Relaxed point defects in ZnAl2O4 (Fd-3m)

Each is one defect in a periodic cell, named by the atoms that it adds and removes. Nearby atoms may have rearranged, and its site needn't be the most stable one. Unless it was free, the lattice is the bulk crystal's, which may come from another functional.

O in place of one Al atom (Al23O49Zn12, charge +1, atomic moments summing to 1.8 μB), loosely relaxed in r2SCAN:
84
Lattice="-8.0786 -4.0393 4.0393 -4.0393 4.0393 8.0786 -4.0393 8.0786 -4.0393" pbc="T T T"
Al -4.024 6.119 -2.003
O -5.927 6.207 -1.906
O -9.96 3.946 -0.115
O -4.166 6.174 -0.113
O -5.957 7.977 -0.101
Al -2.03 2.025 -0.011
Al -8.066 4.045 -0.005
Al -6.058 6.072 0.007
O -3.932 1.907 0.102
O -6.167 4.17 0.106
O -7.96 5.944 0.103
Zn -7.07 1.001 1.003
Zn -11.119 5.052 0.995
Zn -7.084 9.094 1.05
O -3.925 0.116 1.894
O -10.221 1.911 1.934
O -2.145 1.915 1.892
O -7.964 4.153 1.892
O -6.181 5.945 1.907
Al -2.025 0.029 2.024
Al -4.046 2.022 2.015
Al -6.056 4.039 2.016
Al -8.078 6.066 2.006
O -8.26 7.919 2.026
O -8.186 -0.12 2.132
O -5.947 2.138 2.123
O -4.158 3.922 2.131
O -12.24 3.964 2.16
O -10.025 6.194 2.166
Zn -5.047 -1.017 3.007
Zn -9.071 3.019 3.027
Zn -5.076 7.063 3.034
O -8.208 -1.9 3.915
O -10.007 -0.111 3.893
O -4.158 2.126 3.922
O -5.943 3.913 3.925
O -8.244 5.884 3.876
Al -8.097 0 4.019
Al -6.061 2.018 4.016
Al -4.038 4.032 4.033
Al -10.116 5.935 4.036
O -6.192 0.11 4.102
Al -12.148 4.035 4.063
O -9.94 7.942 4.064
O -7.963 1.895 4.159
O -10.239 4.095 4.164
O -11.988 5.952 4.163
O -8.551 8.086 4.17
O -5.996 8.268 4.186
O -7.89 10.264 4.2
Zn -11.115 1.005 5.049
Zn -7.031 5.02 5.085
Zn -11.194 9.21 5.155
Al -6.052 -0.024 5.94
O -6.167 1.87 5.945
O -3.931 4.155 5.939
O -10.202 5.915 5.931
O -7.94 0.098 5.953
O -12.01 4.148 5.951
O -8.025 8.239 5.977
Al -8.079 2.004 6.055
Al -10.106 4.007 6.073
Al -12.114 6.053 6.065
O -9.98 2.114 6.177
O -8.191 3.904 6.175
O -14.015 6.182 6.179
O -5.954 6.187 6.159
O -12.223 7.961 6.162
Zn -5.083 3.036 7.03
Zn -9.1 -1.021 7.065
Zn -9.125 7.041 7.078
O -8.193 2.127 7.954
O -9.984 3.91 7.962
O -12.201 6.2 7.959
Al -10.111 2.007 8.073
Al -8.084 4.043 8.073
Al -14.1 6.065 8.085
O -10.212 0.106 8.191
O -12.011 1.898 8.186
O -6.18 4.158 8.184
O -10.211 1.895 9.973
Al -10.105 -0.004 10.095
Al -12.116 2.02 10.087
Al -14.126 4.05 10.054

O in place of one Al atom (Al23O49Zn12, charge -1, atomic moments summing to 1.8 μB), loosely relaxed in r2SCAN:
84
Lattice="-8.0786 -4.0393 4.0393 -4.0393 4.0393 8.0786 -4.0393 8.0786 -4.0393" pbc="T T T"
Al -4.007 6.081 -1.995
Al -6.051 8.092 -2.008
O -5.932 6.191 -1.897
O -9.956 3.939 -0.133
O -4.175 6.205 -0.071
O -5.96 7.978 -0.105
Al -2.021 2.022 -0.009
Al -8.069 4.032 -0.005
Al -6.061 6.064 0.012
O -3.929 1.895 0.118
O -6.164 4.155 0.107
O -7.954 5.912 0.077
Zn -7.095 1.002 1.004
Zn -11.119 5.009 0.992
Zn -7.089 9.087 1.051
O -3.922 0.109 1.903
O -10.187 1.941 1.937
O -2.139 1.909 1.901
O -7.955 4.133 1.871
O -6.176 5.939 1.904
O -8.281 7.882 1.873
Al -4.044 2.019 2.016
Al -6.064 4.041 2.007
Al -8.078 6.07 2.035
O -8.178 -0.13 2.147
O -5.946 2.133 2.12
O -4.155 3.922 2.124
O -10.045 6.168 2.137
O -12.243 3.964 2.181
Zn -5.041 -1.019 3.037
Zn -9.068 3.055 3.032
Zn -5.107 7.086 3.061
O -8.277 5.911 3.849
O -8.196 -1.922 3.918
O -9.96 -0.125 3.945
O -4.156 2.137 3.911
O -5.941 3.918 3.917
O -10.042 7.971 3.931
Al -8.093 -0.002 4.02
Al -6.063 2.026 4.019
Al -4.042 4.037 4.027
Al -10.073 5.936 4.017
O -6.213 0.121 4.083
Al -12.146 4.037 4.068
O -8.642 8.199 4.149
O -7.963 1.912 4.161
O -10.257 4.085 4.177
O -11.983 5.952 4.163
O -6.013 8.26 4.214
O -7.906 10.26 4.242
Zn -11.114 1.007 5.024
Zn -7.076 5.071 5.038
Zn -11.168 9.178 5.138
Al -6.035 -0.032 5.939
O -7.941 0.108 5.946
O -6.163 1.884 5.933
O -3.925 4.154 5.928
O -10.199 5.927 5.927
O -12.009 4.158 5.962
Al -6.073 8.09 6.014
Al -8.07 2.013 6.053
Al -10.108 4.015 6.068
Al -12.111 6.052 6.064
O -12.224 7.955 6.15
Al -14.141 8.067 6.06
O -9.977 2.114 6.18
O -8.192 3.909 6.182
O -14.017 6.177 6.167
O -5.947 6.168 6.173
O -7.909 8.28 6.214
Zn -9.081 -1.021 7.062
Zn -5.053 3.021 7.057
Zn -9.094 7.056 7.055
O -12.197 6.197 7.944
O -8.191 2.129 7.959
O -9.983 3.913 7.966
Al -10.108 2.009 8.073
Al -8.078 4.043 8.076
Al -14.143 6.022 8.088
O -10.208 0.105 8.186
O -11.999 1.894 8.184
O -6.181 4.155 8.196
O -10.206 1.895 9.972
Al -12.122 2.019 10.089

O in place of one Al atom (Al23O49Zn12, charge -3), loosely relaxed in r2SCAN:
84
Lattice="-8.0786 -4.0393 4.0393 -4.0393 4.0393 8.0786 -4.0393 8.0786 -4.0393" pbc="T T T"
Al -4.017 6.05 -2.048
Al -6.041 8.107 -2
O -5.946 6.255 -1.869
O -3.756 4.289 -1.744
O -9.917 3.963 -0.153
O -4.18 6.237 -0.057
O -5.972 7.998 -0.091
Al -2.009 2.024 -0.021
Al -8.048 4.038 -0.026
Al -6.052 6.083 0.005
O -3.924 1.904 0.094
O -6.143 4.163 0.086
O -7.936 5.921 0.07
Zn -7.092 1.013 0.986
Zn -11.115 4.96 0.982
Zn -7.104 9.079 1.078
O -7.922 4.121 1.842
O -3.924 0.128 1.895
O -2.127 1.921 1.896
O -10.132 1.975 1.939
O -6.17 5.94 1.898
O -8.273 7.885 1.923
Al -10.051 8.035 1.935
Al -4.031 2.032 1.989
Al -6.05 4.049 1.983
Al -8.091 6.078 2.044
O -8.14 -0.138 2.147
O -5.929 2.139 2.109
O -4.137 3.93 2.109
O -10.015 6.115 2.064
O -12.248 3.979 2.191
Zn -5.024 -1.021 3.038
Zn -9.053 3.113 3.04
Zn -5.116 7.08 3.067
O -10.472 7.849 3.718
O -8.273 5.863 3.822
O -8.174 -1.941 3.9
O -4.142 2.143 3.897
O -5.92 3.927 3.901
O -9.904 -0.138 3.959
Al -8.062 -0.006 4.013
Al -6.048 2.033 4.015
Al -4.022 4.036 4.019
Al -10.05 6.046 4.04
O -6.185 0.13 4.083
O -7.94 1.928 4.138
Al -12.14 4.042 4.067
O -10.258 4.105 4.179
O -12.04 5.893 4.188
O -5.953 8.272 4.233
O -7.853 10.294 4.247
O -9.352 8.075 4.807
Zn -11.111 1.004 4.955
Zn -7.076 5.092 5.025
Zn -11.094 9.148 5.128
O -7.97 0.117 5.876
O -6.158 1.9 5.915
O -3.909 4.143 5.917
Al -8.058 2.007 6.042
O -12.018 4.125 5.976
O -10.23 5.867 5.963
Al -10.114 4.008 6.053
Al -12.117 6.031 6.065
O -12.22 7.949 6.145
Al -14.118 8.062 6.057
O -9.973 2.107 6.164
O -8.185 3.906 6.172
O -14.016 6.176 6.173
O -5.921 6.166 6.164
Zn -9.089 7.109 6.922
Zn -9.014 -1.021 7.066
Zn -5.02 2.97 7.088
O -12.186 6.202 7.938
O -8.18 2.14 7.955
O -9.978 3.903 7.966
Al -10.081 2.004 8.064
Al -8.068 4.048 8.062
Al -14.154 6.035 8.101
O -10.189 0.102 8.175
O -11.98 1.889 8.177
O -6.173 4.162 8.186
O -10.19 1.895 9.963
Al -12.106 2.007 10.084
Al -14.13 4.08 10.065

O in place of one Al atom (Al23O49Zn12, charge -5), loosely relaxed in r2SCAN:
84
Lattice="-8.0786 -4.0393 4.0393 -4.0393 4.0393 8.0786 -4.0393 8.0786 -4.0393" pbc="T T T"
Al -6.011 8.117 -1.992
O -6.01 6.242 -1.902
O -3.558 4.37 -1.367
O -9.943 3.934 -0.145
O -6.059 8.001 -0.111
Al -1.938 2.025 -0.015
Al -8.061 4.046 -0.012
Al -6.067 6.125 0.031
O -3.881 1.893 0.084
O -6.155 4.188 0.119
O -7.936 5.927 0.057
O -4.288 6.307 0.152
Zn -7.051 1.038 0.961
Zn -11.114 4.928 1.034
Zn -7.116 9.08 1.087
O -3.911 0.141 1.87
O -9.896 1.931 1.871
O -2.108 1.949 1.883
O -7.928 4.148 1.855
O -6.239 5.963 1.947
O -9.956 6.142 1.896
Al -9.993 0.093 2.036
Al -3.99 2.05 1.975
Al -6.053 4.084 1.988
Al -8.137 6.102 2.046
O -8.312 7.937 1.97
O -8.07 -0.165 2.098
O -5.899 2.165 2.083
O -4.12 3.947 2.08
O -12.297 4.093 2.221
Zn -4.997 -1.028 3.005
Zn -9.12 3.175 3.038
Zn -5.137 7.075 3.082
O -10.821 7.771 3.511
O -8.11 -1.974 3.856
Al -7.998 0.01 3.94
O -4.129 2.161 3.88
O -5.893 3.959 3.893
O -8.29 5.944 3.851
O -9.781 -0.175 3.96
O -6.147 0.164 4.028
Al -6.032 2.061 3.99
Al -12.128 4.044 4.048
Al -3.98 4.041 3.976
O -7.897 1.991 4.061
O -10.275 4.097 4.218
O -7.899 10.195 4.211
O -12.169 5.846 4.308
Al -9.921 6.469 4.333
O -6.031 8.227 4.267
Zn -11.105 0.997 4.791
Zn -7.072 5.119 5.013
Zn -11.124 8.998 4.988
O -9.391 7.988 5.266
O -8.038 0.193 5.708
Al -8.509 9.449 5.659
Al -6.081 -0.073 5.944
O -6.164 1.923 5.88
O -3.89 4.127 5.891
Al -8.073 2.022 5.97
Al -10.141 3.997 6.041
O -9.97 2.109 6.141
O -12.024 4.121 6.072
O -10.246 5.835 6.062
Al -12.15 5.987 6.105
Al -14.108 8.036 6.055
O -8.172 3.921 6.152
O -14.058 6.156 6.231
O -5.887 6.157 6.157
O -12.247 7.934 6.172
Zn -5.022 2.988 7.041
Zn -9.047 7.113 7.039
Zn -8.835 -0.997 7.056
O -8.168 2.149 7.919
O -12.18 6.205 7.947
Al -10.056 1.992 8.034
O -9.95 3.892 7.972
Al -8.044 4.039 8.046
O -10.158 0.093 8.158
O -11.959 1.88 8.168
O -6.145 4.159 8.17
Al -14.151 6.028 8.151
O -10.164 1.874 9.943
Al -12.074 1.988 10.067

O in place of one Al atom (Al23O49Zn12, charge -2, atomic moments summing to 0.9 μB), loosely relaxed in r2SCAN:
84
Lattice="-8.0786 -4.0393 4.0393 -4.0393 4.0393 8.0786 -4.0393 8.0786 -4.0393" pbc="T T T"
Al -4.005 6.063 -2.018
Al -6.05 8.092 -1.996
O -5.943 6.217 -1.869
O -9.923 3.95 -0.146
O -4.174 6.213 -0.063
O -5.962 7.985 -0.089
Al -2.014 2.015 -0.014
Al -8.05 4.034 -0.012
Al -6.055 6.069 0.017
O -3.923 1.89 0.114
O -6.145 4.153 0.102
O -7.938 5.907 0.078
Zn -7.095 1.003 1.001
Zn -11.13 4.959 0.975
Zn -7.102 9.078 1.077
O -3.926 0.111 1.905
O -10.157 1.949 1.944
O -2.136 1.906 1.901
O -7.935 4.125 1.861
O -6.171 5.938 1.908
O -8.289 7.877 1.884
Al -4.038 2.018 2.011
Al -6.056 4.042 2.002
Al -8.084 6.083 2.049
O -8.162 -0.137 2.15
O -5.937 2.132 2.119
O -4.143 3.921 2.12
O -10.044 6.118 2.085
O -12.251 3.962 2.195
Zn -9.056 3.073 3.033
Zn -5.028 -1.027 3.052
Zn -5.104 7.085 3.061
O -8.29 5.914 3.839
O -10.292 7.865 3.826
O -8.189 -1.939 3.91
O -4.15 2.137 3.909
O -5.933 3.92 3.915
O -9.935 -0.139 3.954
Al -8.08 -0.01 4.019
Al -6.056 2.024 4.023
Al -4.033 4.033 4.027
Al -10.071 5.949 3.991
O -6.206 0.121 4.08
Al -12.146 4.033 4.073
O -7.953 1.915 4.155
O -10.257 4.083 4.177
O -12.006 5.92 4.161
O -5.962 8.27 4.222
O -7.86 10.307 4.244
O -9.054 8.44 4.41
Zn -11.105 1.001 4.997
Zn -7.091 5.093 5.017
Zn -11.135 9.174 5.128
O -7.96 0.104 5.913
O -6.164 1.881 5.933
O -3.912 4.148 5.923
O -10.196 5.928 5.921
Al -6.028 -0.058 5.953
Al -8.065 2.007 6.049
O -12 4.153 5.972
Al -6.067 8.095 6.013
Al -10.102 4.021 6.059
Al -12.101 6.052 6.056
O -12.211 7.956 6.145
Al -14.124 8.063 6.059
O -9.975 2.113 6.173
O -8.188 3.909 6.177
O -14.004 6.176 6.164
O -5.936 6.161 6.167
O -7.857 8.288 6.26
Zn -9.068 7.069 7.022
Zn -9.062 -1.025 7.06
Zn -5.036 2.998 7.068
O -12.182 6.2 7.938
O -8.188 2.134 7.958
O -9.98 3.915 7.964
Al -10.098 2.009 8.069
Al -8.072 4.041 8.072
Al -14.139 6.027 8.091
O -10.196 0.104 8.182
O -11.988 1.89 8.181
O -6.178 4.149 8.196
O -10.196 1.896 9.969
Al -12.115 2.011 10.088

O in place of one Al atom (Al23O49Zn12, charge -4, atomic moments summing to 0.9 μB), loosely relaxed in r2SCAN:
84
Lattice="-8.0786 -4.0393 4.0393 -4.0393 4.0393 8.0786 -4.0393 8.0786 -4.0393" pbc="T T T"
Al -4.194 5.835 -2.142
O -6.069 6.303 -1.859
O -3.566 4.285 -1.356
O -9.916 3.948 -0.164
O -6.017 8.021 -0.081
Al -1.977 2.027 -0.018
Al -8.053 4.036 -0.03
Al -6.104 6.11 0.013
O -4.266 6.253 -0.035
O -3.915 1.897 0.085
O -6.165 4.173 0.1
O -7.97 5.92 0.089
Zn -7.067 1.021 0.967
Zn -11.12 4.901 1.002
Zn -7.132 9.088 1.096
O -3.946 0.155 1.881
O -2.126 1.931 1.895
O -10.1 1.95 1.899
O -7.933 4.122 1.851
O -6.204 5.949 1.917
O -8.294 7.892 1.941
Al -2.022 0.045 2.046
Al -10.009 0.05 2.014
Al -4.03 2.047 1.974
Al -6.059 4.061 1.982
O -10.016 6.086 2.041
Al -10.081 8.037 1.988
O -8.096 -0.148 2.133
O -5.929 2.151 2.099
O -4.137 3.943 2.087
Al -8.119 6.082 2.054
O -12.295 3.964 2.179
Zn -5.013 -1.02 3.021
Zn -9.09 3.105 3.019
Zn -5.122 7.081 3.066
O -10.538 7.795 3.681
O -8.307 5.909 3.844
O -8.124 -1.975 3.882
O -4.141 2.156 3.889
O -5.915 3.949 3.899
O -9.791 -0.17 4.007
Al -8.003 -0.018 4.004
Al -6.04 2.045 4.009
Al -12.17 4.023 4.042
Al -4.01 4.042 3.993
Al -10.101 6.074 4.015
O -6.158 0.14 4.083
O -7.921 1.949 4.105
O -10.282 4.101 4.157
O -12.091 5.86 4.186
O -7.864 10.298 4.216
O -5.984 8.247 4.253
Zn -11.129 0.975 4.84
Zn -7.086 5.124 5.018
Zn -10.989 9.038 5.039
O -9.114 8.273 5.299
O -7.978 0.151 5.823
O -6.162 1.922 5.903
O -3.892 4.138 5.895
O -10.245 5.868 5.938
Al -8.068 2.016 6.013
Al -10.127 4.007 6.024
O -12.029 4.12 5.981
Al -14.099 8.058 6.042
O -9.983 2.109 6.129
Al -12.126 6.025 6.051
O -12.22 7.943 6.141
O -8.19 3.917 6.15
O -14.024 6.169 6.179
O -5.89 6.165 6.161
Zn -9.092 7.11 6.923
Zn -8.95 -0.989 7.046
Zn -5.031 2.997 7.065
O -8.176 2.141 7.933
O -9.977 3.903 7.941
O -12.187 6.19 7.929
Al -10.065 1.999 8.036
Al -8.065 4.044 8.049
Al -14.162 6.03 8.107
O -10.178 0.1 8.155
O -11.969 1.889 8.167
O -6.175 4.173 8.176
O -10.173 1.89 9.943
Al -12.078 1.992 10.077

Zn in place of one O atom (Al24O47Zn13, charge +4), loosely relaxed in r2SCAN:
84
Lattice="-8.0786 -4.0393 4.0393 -4.0393 4.0393 8.0786 -4.0393 8.0786 -4.0393" pbc="T T T"
Al -4.015 6.006 -2.011
Al -6.106 8.052 -1.982
O -5.903 6.174 -1.917
O -9.899 3.896 -0.119
O -4.1 6.186 -0.147
O -5.89 7.965 -0.115
Al -2.082 2.06 -0.006
Al -8.031 4.052 0.032
Al -5.998 6.051 -0.013
O -6.141 4.173 0.136
O -3.916 1.912 0.171
Zn -11.679 4.267 0.206
O -7.926 5.964 0.16
Zn -7.047 1.024 1.042
Zn -7.034 9.091 0.992
O -3.914 0.13 1.943
O -10.21 1.897 1.889
O -2.062 1.918 1.946
O -7.936 4.205 1.932
Zn -11.898 5.952 1.924
O -6.029 5.957 1.901
Al -10.093 0 2.019
Al -6 4.039 2.026
Al -7.804 6.066 2.02
Al -4.043 2.026 2.069
O -12.201 3.979 2.093
O -8.251 7.894 2.085
O -8.187 -0.11 2.157
O -5.938 2.151 2.158
O -4.111 3.918 2.177
Zn -9.087 3.048 3.012
Zn -5.035 -1.004 3.075
Zn -4.968 7.103 3.055
O -8.239 6.152 3.837
O -9.99 7.898 3.831
O -9.978 -0.11 3.939
O -5.947 3.951 3.942
O -8.187 -1.915 4.007
Al -8.089 0.055 4.011
Al -6.085 2.061 4.01
O -4.162 2.153 3.98
O -11.903 5.972 3.976
Al -8.058 8.081 4.016
Al -12.075 4.005 4.076
Al -4.076 4.068 4.083
O -6.185 8.182 4.128
O -7.964 10.031 4.122
O -6.182 0.121 4.199
O -7.995 1.906 4.188
O -10.18 4.208 4.162
Al -10.022 6.074 4.289
Zn -11.094 9.099 5.049
Zn -11.108 1.017 5.068
Zn -7.061 5.065 5.064
O -6.261 1.973 5.917
O -11.979 4.205 5.93
O -7.972 8.17 5.899
O -7.909 -0.037 5.968
Al -6.017 0.228 6.048
O -10.213 5.97 6.043
Al -8.137 2.107 6.062
Al -10.096 4.045 6.114
O -3.922 4.181 6.082
Al -12.099 6.072 6.141
Al -14.067 8.105 6.081
O -9.993 2.14 6.207
O -8.204 3.977 6.201
O -13.98 6.172 6.155
O -5.935 6.182 6.197
O -12.186 7.959 6.169
Zn -5.193 2.995 7.015
Zn -9.04 7.098 7.138
Zn -9.3 -0.837 7.211
O -8.183 2.136 7.964
O -9.981 3.935 7.999
O -12.202 6.175 7.997
Al -10.107 2.073 8.135
Al -8.092 4.057 8.116
Al -14.064 6.014 8.076
O -12.009 1.92 8.239
O -6.143 4.179 8.227
O -10.282 0.193 8.301
O -10.208 1.93 10.038
Al -12.108 2.067 10.085

Zn in place of one O atom (Al24O47Zn13, charge -2), loosely relaxed in r2SCAN:
84
Lattice="-8.0786 -4.0393 4.0393 -4.0393 4.0393 8.0786 -4.0393 8.0786 -4.0393" pbc="T T T"
Al -4.063 6.045 -1.995
Al -6.136 8.025 -1.982
O -5.993 6.108 -1.892
O -9.923 3.836 -0.222
O -4.16 6.155 -0.089
O -5.96 7.943 -0.084
Al -2.07 2.038 -0.019
Al -8.036 4.043 0.001
Al -6.031 6.046 -0.004
O -3.937 1.883 0.132
O -6.102 4.157 0.103
O -7.866 5.918 0.128
Zn -11.498 4.72 0.713
Zn -7.056 1.036 1.048
Zn -7.033 9.144 0.962
Zn -10.117 5.876 1.811
O -10.227 1.922 1.902
O -2.157 1.883 1.91
O -7.817 4.145 1.873
O -6.076 5.959 1.918
Al -10.104 0.034 2.024
O -3.967 0.079 1.951
Al -4.039 1.998 2.042
Al -5.988 4.059 1.988
O -8.222 -0.092 2.097
O -5.909 2.19 2.092
O -4.11 3.928 2.14
Al -7.911 6.147 2.124
O -12.405 3.801 2.18
O -8.037 8.095 2.206
Zn -9.232 3.309 2.901
Zn -5.037 7.091 3.093
Zn -5.176 -1.104 3.259
O -8.348 -1.862 3.799
O -10.03 -0.086 3.912
O -4.166 2.158 3.918
O -5.913 3.961 3.911
O -9.934 7.957 3.899
Al -8.102 0.046 4.016
O -6.25 0.325 3.985
Al -6.139 2.116 3.98
Al -4.008 4.028 4.036
O -8.03 6.256 4.042
O -8.046 2.027 4.125
Al -12.112 4.036 4.05
Al -9.959 5.964 4.106
Al -8.056 8.126 4.062
O -11.976 5.921 4.188
O -6.147 8.24 4.18
O -7.961 10.028 4.169
O -10.262 4.031 4.362
Zn -11.088 9.043 5
Zn -11.084 1.044 5.067
Zn -7.057 4.993 5.095
O -8.005 0.186 5.897
O -6.187 1.954 5.907
O -3.924 4.14 5.942
Al -5.943 0.08 5.953
Al -8.112 2.039 6.026
O -12.029 4.17 6.014
O -10.182 5.929 5.987
Al -14.097 8.054 6.033
O -7.967 8.224 5.957
Al -12.093 6.059 6.061
O -13.98 6.158 6.144
O -5.998 6.204 6.139
O -8.207 3.921 6.23
Al -10.134 4.012 6.155
O -12.184 7.949 6.155
O -10.005 2.121 6.254
Zn -8.988 -1.065 7.007
Zn -5.07 3.013 7.055
Zn -9.059 7.068 7.068
O -8.187 2.121 7.969
O -9.987 3.908 8.022
O -12.184 6.171 7.96
Al -10.073 1.988 8.118
Al -8.092 4.009 8.128
Al -14.1 6.059 8.072
O -10.18 0.079 8.185
O -11.989 1.886 8.205
O -6.195 4.136 8.201
O -10.215 1.88 9.985
Al -12.147 2.033 10.076

Zn in place of one O atom (Al24O47Zn13, charge -4), loosely relaxed in r2SCAN:
84
Lattice="-8.0786 -4.0393 4.0393 -4.0393 4.0393 8.0786 -4.0393 8.0786 -4.0393" pbc="T T T"
Al -4.052 6.035 -2.006
Al -6.119 8.031 -1.987
O -5.945 6.109 -1.908
O -9.947 3.788 -0.262
O -4.135 6.144 -0.08
O -5.937 7.917 -0.08
Al -2.05 2.048 -0.025
Al -8.009 4.023 -0.004
O -7.775 5.87 0.023
Al -6 6.022 -0.024
O -3.898 1.91 0.123
O -6.036 4.129 0.09
Zn -11.442 4.726 0.674
Zn -7.048 9.09 0.96
Zn -7.018 1.052 1.084
O -7.738 4.058 1.84
O -3.894 0.128 1.919
O -10.23 1.938 1.885
O -2.09 1.897 1.889
Zn -10.218 5.911 1.898
O -6.101 5.943 1.908
Al -10.101 0.048 2.013
Al -5.948 4.037 1.982
Al -7.988 6.069 2.015
O -8.228 -0.061 2.087
Al -3.973 1.986 2.063
O -5.845 2.174 2.103
O -4.077 3.934 2.144
O -12.379 3.788 2.169
O -8.104 8.061 2.188
Zn -9.531 3.721 2.584
Zn -5.069 7.047 3.096
O -8.341 -1.843 3.773
Zn -5.576 -1.514 3.767
O -10.029 -0.061 3.886
O -4.135 2.163 3.936
O -5.878 3.974 3.913
Al -8.122 0.18 3.993
O -6.257 0.326 4.025
Al -6.116 2.116 3.989
Al -3.959 4.032 4.039
O -8.107 6.246 4.008
O -9.928 8.06 4.012
Al -8.074 8.109 4.041
O -8.001 2.087 4.114
Al -12.119 4.024 4.107
Al -10.102 6.07 4.127
O -6.165 8.219 4.169
O -7.958 10.013 4.157
O -12.092 5.871 4.341
O -10.275 4.058 4.376
Zn -7.079 5.014 5.038
Zn -11.03 1.052 5.095
Zn -11.155 9.091 5.067
O -8.092 0.326 5.857
O -6.189 1.973 5.927
Al -6.075 0.084 6.039
Al -8.126 2.115 5.999
O -3.939 4.15 5.954
O -10.207 5.943 6.014
Al -14.102 8.03 5.998
O -7.946 8.218 5.95
O -12.026 4.129 6.081
Al -12.14 6.022 6.115
O -6 6.216 6.115
Al -10.134 4.037 6.166
O -8.203 3.974 6.239
O -14.023 6.108 6.17
O -12.195 7.917 6.178
O -10.013 2.174 6.271
Zn -8.349 -1.511 6.541
Zn -9.019 7.047 7.047
Zn -5.06 3.014 7.055
O -8.18 2.164 7.98
O -9.971 3.934 8.037
O -12.195 6.143 7.98
Al -10.053 1.986 8.142
Al -14.122 6.035 8.063
O -10.198 0.129 8.224
O -11.992 1.91 8.217
Al -8.076 4.033 8.157
O -6.161 4.15 8.176
O -10.227 1.895 10.025
Al -12.14 2.048 10.065

Zn in place of one O atom (Al24O47Zn13, charge +3, atomic moments summing to 0.6 μB), loosely relaxed in r2SCAN:
84
Lattice="-8.0786 -4.0393 4.0393 -4.0393 4.0393 8.0786 -4.0393 8.0786 -4.0393" pbc="T T T"
Al -2.038 4.057 -2.017
Al -4.044 6.05 -1.982
O -5.928 6.218 -1.893
O -4.138 6.219 -0.107
O -5.925 8.002 -0.098
Al -2.075 2.099 0
O -10.01 3.972 -0.009
Al -8.044 4.075 0.01
Al -6.026 6.086 0.007
O -3.927 1.904 0.136
O -6.174 4.188 0.157
Zn -11.923 4.435 0.214
O -7.948 5.984 0.165
Zn -7.06 1.029 1.024
Zn -7.061 9.129 1.021
O -3.925 0.126 1.914
O -10.23 1.931 1.909
O -2.138 1.918 1.917
O -8.044 4.227 1.941
Zn -10.248 4.871 1.888
O -6.09 5.966 1.927
Al -4.04 2.034 2.043
Al -6.01 4.053 2.041
Al -7.87 6.137 2.047
O -8.217 -0.07 2.129
Al -2.065 0.037 2.064
O -5.955 2.163 2.142
O -12.148 3.973 2.128
O -8.266 7.949 2.117
O -4.14 3.931 2.152
Zn -5.055 -1.001 3.04
Zn -9.05 2.925 3.089
Zn -4.998 7.11 3.078
O -8.243 -1.849 3.896
O -10.011 -0.071 3.922
O -5.955 3.949 3.933
O -8.251 6.199 3.887
O -10.021 7.948 3.872
Al -8.093 0.004 4.047
Al -6.07 2.037 4.012
O -4.17 2.149 3.956
Al -4.042 4.052 4.047
Al -8.096 8.118 4.043
Al -12.129 4.074 4.094
O -10.199 4.227 4.094
O -6.21 8.215 4.139
O -6.183 0.105 4.177
O -7.959 1.887 4.181
O -11.974 5.984 4.192
O -7.987 10.051 4.151
Al -10.091 6.137 4.268
Zn -11.117 1.029 5.075
Zn -7.081 5.064 5.056
Zn -11.118 9.128 5.074
O -6.236 1.937 5.904
O -8 8.215 5.928
O -7.961 0.106 5.956
Al -6.095 0.14 6.044
O -11.982 4.189 5.964
O -3.928 4.183 6.035
O -10.212 5.965 6.048
Al -8.128 2.038 6.069
Al -10.098 4.053 6.129
Al -12.132 6.086 6.114
O -9.999 2.162 6.183
O -8.206 3.95 6.182
O -14.032 6.219 6.212
O -5.977 6.21 6.161
O -12.236 8.003 6.214
Zn -5.162 2.956 6.972
Zn -9.097 -1.002 7.081
Zn -9.061 7.11 7.139
O -8.183 2.149 7.969
O -9.988 3.93 7.998
O -12.245 6.218 8.002
Al -10.097 2.033 8.099
Al -8.093 4.052 8.096
Al -14.12 6.05 8.096
O -10.223 0.125 8.213
O -12.003 1.905 8.213
O -6.104 4.182 8.21
O -10.221 1.919 10.001
Al -10.074 0.037 10.074
Al -12.138 2.099 10.065
